Relaxed structures from a DFT study of the aqueous equilibrium [VO(O2)2(H2O)]⁻ ⇌ [VO(O2)2(OH)]²⁻ + H⁺; ligand, in any protonation state: peroxide

They can include metastable forms and fragments. Learned potentials proposed many of the starting structures.

A dissolved species (2 H, 6 O and 1 V atoms, charge -1, singlet), relaxed in B3LYP-D4 in a continuum of water:
9
pbc="F F F"
V -0.052 -0.448 0.366
O -1.231 0.739 1.167
O -0.903 -0.363 2.036
O 1.772 -0.53 0.037
O 1.393 -1.332 1.174
O 0.072 1.106 -1.047
O -0.84 -1.513 -0.532
H -0.785 1.451 -1.35
H 0.573 0.889 -1.851

A dissolved species (2 H, 6 O and 1 V atoms, charge -1, singlet), relaxed in B3LYP-D4 in a continuum of water:
9
pbc="F F F"
V -0.573 -0.137 -0.168
O 0.025 1.181 -1.324
O -1.414 1.172 -1.221
O -0.695 -0.338 1.671
O -1.962 0.015 1.083
O 1.483 -0.368 0.26
O -0.726 -1.539 -0.925
H 2.082 -0.07 -0.445
H 1.779 0.085 1.068

A dissolved species (2 H, 6 O and 1 V atoms, charge -1, singlet), relaxed in B3LYP-D4 in a continuum of water:
9
pbc="F F F"
V -0.174 0.062 0.606
O -1.162 -0.603 2.002
O 0.038 -1.382 1.79
O 1.197 -0.838 -0.311
O 1.596 0.084 -1.349
O -1.429 0.271 -0.675
O 0.461 1.446 1.093
H -1.576 1.156 -1.048
H 1.049 -0.195 -2.107

A dissolved species (2 H, 6 O and 1 V atoms, charge -1, singlet), relaxed in B3LYP-D4 in a continuum of water:
9
pbc="F F F"
V 0.175 -0.104 -0.648
O -1.48 -0.015 0.213
O -1.347 -0.493 1.561
O 0.238 -1.952 -0.456
O 1.54 -1.357 -0.707
O 1.124 1.174 0.228
O -0.211 0.352 -2.126
H -1.107 0.315 2.054
H 1.067 2.08 -0.12

A dissolved species (2 H, 6 O and 1 V atoms, charge -1, singlet), relaxed in B3LYP-D4 in a continuum of water:
9
pbc="F F F"
V -0.225 -0.249 0.443
O -1.989 0.35 0.601
O -1.347 0.058 1.866
O -0.376 0.519 -1.26
O 0.836 0.093 -1.921
O 1.332 0.389 1.1
O -0.106 -1.832 0.232
H 1.351 1.301 1.437
H 0.523 -0.63 -2.497

A dissolved species with 12 outer waters (26 H, 18 O and 1 V atoms, charge -1, singlet), relaxed in B3LYP-D4 in a continuum of water:
45
pbc="F F F"
V -1.263 -0.61 0.069
O -0.218 0.782 -0.654
O -1.592 1.173 -0.502
O -1.739 -1.317 1.735
O -2.737 -0.428 1.207
O 0.508 -1.504 0.463
O -1.734 -1.571 -1.11
H 1.324 -1.16 -0.006
H 0.811 -1.681 1.406
O -3.455 1.028 -2.519
H -3.739 1.905 -2.817
H -2.721 1.187 -1.879
O 1.998 1.768 0.729
H 1.114 1.56 0.358
H 1.951 1.468 1.666
O 1.675 -1.939 2.785
H 1.79 -1.009 3.09
H 2.532 -2.159 2.348
O -1.505 2.785 1.73
H -1.565 2.257 0.898
H -0.707 3.325 1.624
O 0.293 0.644 -3.37
H 0.12 0.721 -2.404
H -0.447 0.08 -3.69
O -2.002 -0.903 -3.905
H -2.599 -0.181 -3.605
H -1.862 -1.403 -3.079
O 2.792 -0.576 -0.506
H 2.678 0.336 -0.143
H 2.841 -0.498 -1.493
O -4.978 -0.503 -0.64
H -4.284 -0.658 0.028
H -4.529 0.039 -1.322
O 2.785 -0.409 -3.233
H 1.857 -0.081 -3.371
H 2.802 -1.297 -3.621
O 1.753 0.766 3.33
H 2.171 1.175 4.102
H 0.768 0.821 3.485
O -0.916 0.763 3.527
H -1.149 -0.048 3.028
H -1.165 1.501 2.919
O 3.929 -2.383 1.221
H 3.642 -1.717 0.55
H 4.77 -2.048 1.567

A dissolved species with 12 outer waters (26 H, 18 O and 1 V atoms, charge -1, singlet), relaxed in B3LYP-D4 in a continuum of water:
45
pbc="F F F"
V 0.227 1.357 -0.012
O 0.64 2.217 -1.61
O -0.749 2.339 -1.268
O 0.272 1.724 1.808
O -1.063 1.822 1.286
O 2.241 1.359 0.205
O -0.008 -0.215 -0.297
H 2.734 1.078 -0.622
H 2.595 0.777 0.952
O -0.003 -2.267 1.547
H -0.084 -1.597 0.832
H -0.579 -3.002 1.287
O 1.492 -1.344 -2.419
H 0.928 -1.051 -1.674
H 1.641 -2.29 -2.27
O 3.192 -0.224 2.077
H 3.138 -1.093 1.612
H 2.45 -0.272 2.726
O -2.158 -1.594 -1.608
H -1.386 -1.22 -1.143
H -2.893 -1.494 -0.959
O 2.693 -2.631 0.787
H 1.746 -2.619 1.056
H 2.676 -2.436 -0.163
O -2.375 -0.4 2.278
H -1.694 -1.095 2.249
H -1.916 0.4 1.925
O 1.954 4.634 -1.07
H 1.49 3.788 -1.257
H 2.611 4.398 -0.397
O -4.107 -1.032 0.298
H -3.524 -0.828 1.077
H -4.777 -1.654 0.618
O -4.689 1.296 -1.181
H -4.564 0.501 -0.62
H -3.959 1.229 -1.836
O 3.458 0.501 -1.986
H 4.311 0.088 -1.784
H 2.849 -0.248 -2.205
O -2.473 0.887 -2.9
H -1.815 1.397 -2.377
H -2.372 -0.034 -2.567
O 0.83 -0.374 3.547
H 0.517 0.378 2.996
H 0.501 -1.157 3.064

A dissolved species (1 H, 6 O and 1 V atoms, charge -2, singlet), relaxed in B3LYP-D4 in a continuum of water:
8
pbc="F F F"
V -0.14 0.262 0.064
O -1.762 -0.538 0.616
O -1.975 0.597 -0.254
O 0.207 1.104 -1.599
O 1.215 0.131 -1.238
O 0.323 1.328 1.182
O 0.597 -1.408 0.733
H 1.534 -1.476 0.497

A dissolved species (1 H, 6 O and 1 V atoms, charge -2, singlet), relaxed in B3LYP-D4 in a continuum of water:
8
pbc="F F F"
V 0.62 0.227 -0.141
O 0.942 -1.048 -1.542
O 1.935 0.016 -1.455
O -1.669 -0.41 1.262
O -0.913 -0.912 0.13
O 1.408 0.167 1.309
O -0.072 1.702 -0.42
H -2.252 0.257 0.856

A dissolved species (1 H, 6 O and 1 V atoms, charge -2, singlet), relaxed in B3LYP-D4 in a continuum of water:
8
pbc="F F F"
V -0.484 0.612 -0.028
O 1.372 0.083 -0.204
O 1.577 -1.309 0.137
O -2.08 0.059 -0.854
O -0.937 -0.737 -1.299
O -0.739 0.403 1.591
O -0.26 2.19 -0.453
H 1.55 -1.302 1.111

A dissolved species with 12 outer waters (25 H, 18 O and 1 V atoms, charge -2, singlet), relaxed in B3LYP-D4 in a continuum of water:
44
pbc="F F F"
V -0.032 0.362 -0.413
O -1.06 -0.665 0.785
O -1.897 0.183 -0.025
O -0.531 0.806 -2.167
O 0.804 0.27 -2.112
O 0.402 1.735 0.293
O 1.382 -0.838 0.182
H 2.256 -0.586 -0.191
O 1.442 -0.643 2.834
H 2.357 -0.446 3.084
H 1.454 -0.719 1.834
O -1.72 4.411 1.027
H -2.415 5.024 1.308
H -1.988 3.537 1.407
O 2.972 1.936 -2.333
H 2.124 1.43 -2.338
H 2.825 2.629 -1.651
O -2.925 -1.785 -1.708
H -2.621 -0.986 -1.219
H -2.468 -2.507 -1.224
O 2.276 3.7 -0.262
H 2.918 3.723 0.464
H 1.598 3.047 0.023
O 1.183 -3.369 -0.596
H 1.292 -2.432 -0.252
H 1.916 -3.88 -0.224
O -1.486 -3.336 0.159
H -0.572 -3.561 -0.124
H -1.379 -2.409 0.474
O -2.406 1.953 2.047
H -2.311 1.358 1.267
H -1.649 1.707 2.63
O -0.246 1.341 3.689
H -0.54 1.05 4.565
H 0.357 0.621 3.371
O 0.846 -2.303 -3.182
H 0.811 -1.378 -2.852
H 1.008 -2.82 -2.365
O 3.953 -0.128 -0.782
H 4.289 -0.815 -1.377
H 3.71 0.625 -1.376
O -5.607 -2.016 -1.147
H -5.683 -1.894 -0.19
H -4.637 -1.935 -1.331

A dissolved species with 12 outer waters (25 H, 18 O and 1 V atoms, charge -2, singlet), relaxed in B3LYP-D4 in a continuum of water:
44
pbc="F F F"
V -0.664 0.266 -0.478
O -2.257 -0.707 -0.299
O -2.438 0.502 -1.056
O -0.105 1.338 -1.941
O 0.859 0.332 -1.578
O -0.478 1.225 0.811
O 0.117 -1.405 0.145
H 1.085 -1.366 0.112
O -0.603 -3.384 -1.537
H -0.062 -4.16 -1.329
H -0.346 -2.699 -0.86
O 0.733 -0.574 4.074
H 0.284 -1.275 3.538
H 1.34 -0.132 3.448
O 3.045 1.661 -0.426
H 2.384 1.054 -0.827
H 2.627 2.531 -0.602
O 1.217 3.709 -1.218
H 0.712 2.919 -1.52
H 0.788 3.941 -0.366
O -2.849 -0.303 -3.668
H -2.7 -0.002 -2.74
H -3.797 -0.175 -3.815
O -3.1 -0.846 2.381
H -2.619 -0.122 2.841
H -2.881 -0.714 1.432
O -0.682 -2.377 2.522
H -0.367 -2.054 1.635
H -1.579 -1.986 2.588
O 2.005 1.149 2.151
H 2.556 1.29 1.35
H 1.1 1.198 1.782
O 0.55 -1.719 -3.457
H 0.124 -2.39 -2.875
H 0.699 -0.96 -2.85
O -0.152 3.985 1.234
H 0.473 4.058 1.971
H -0.331 3.024 1.159
O 2.985 -2.69 -4.257
H 3.496 -2.843 -3.449
H 2.113 -2.342 -3.939
O -1.432 1.141 3.497
H -1.153 1.325 2.578
H -0.698 0.58 3.837
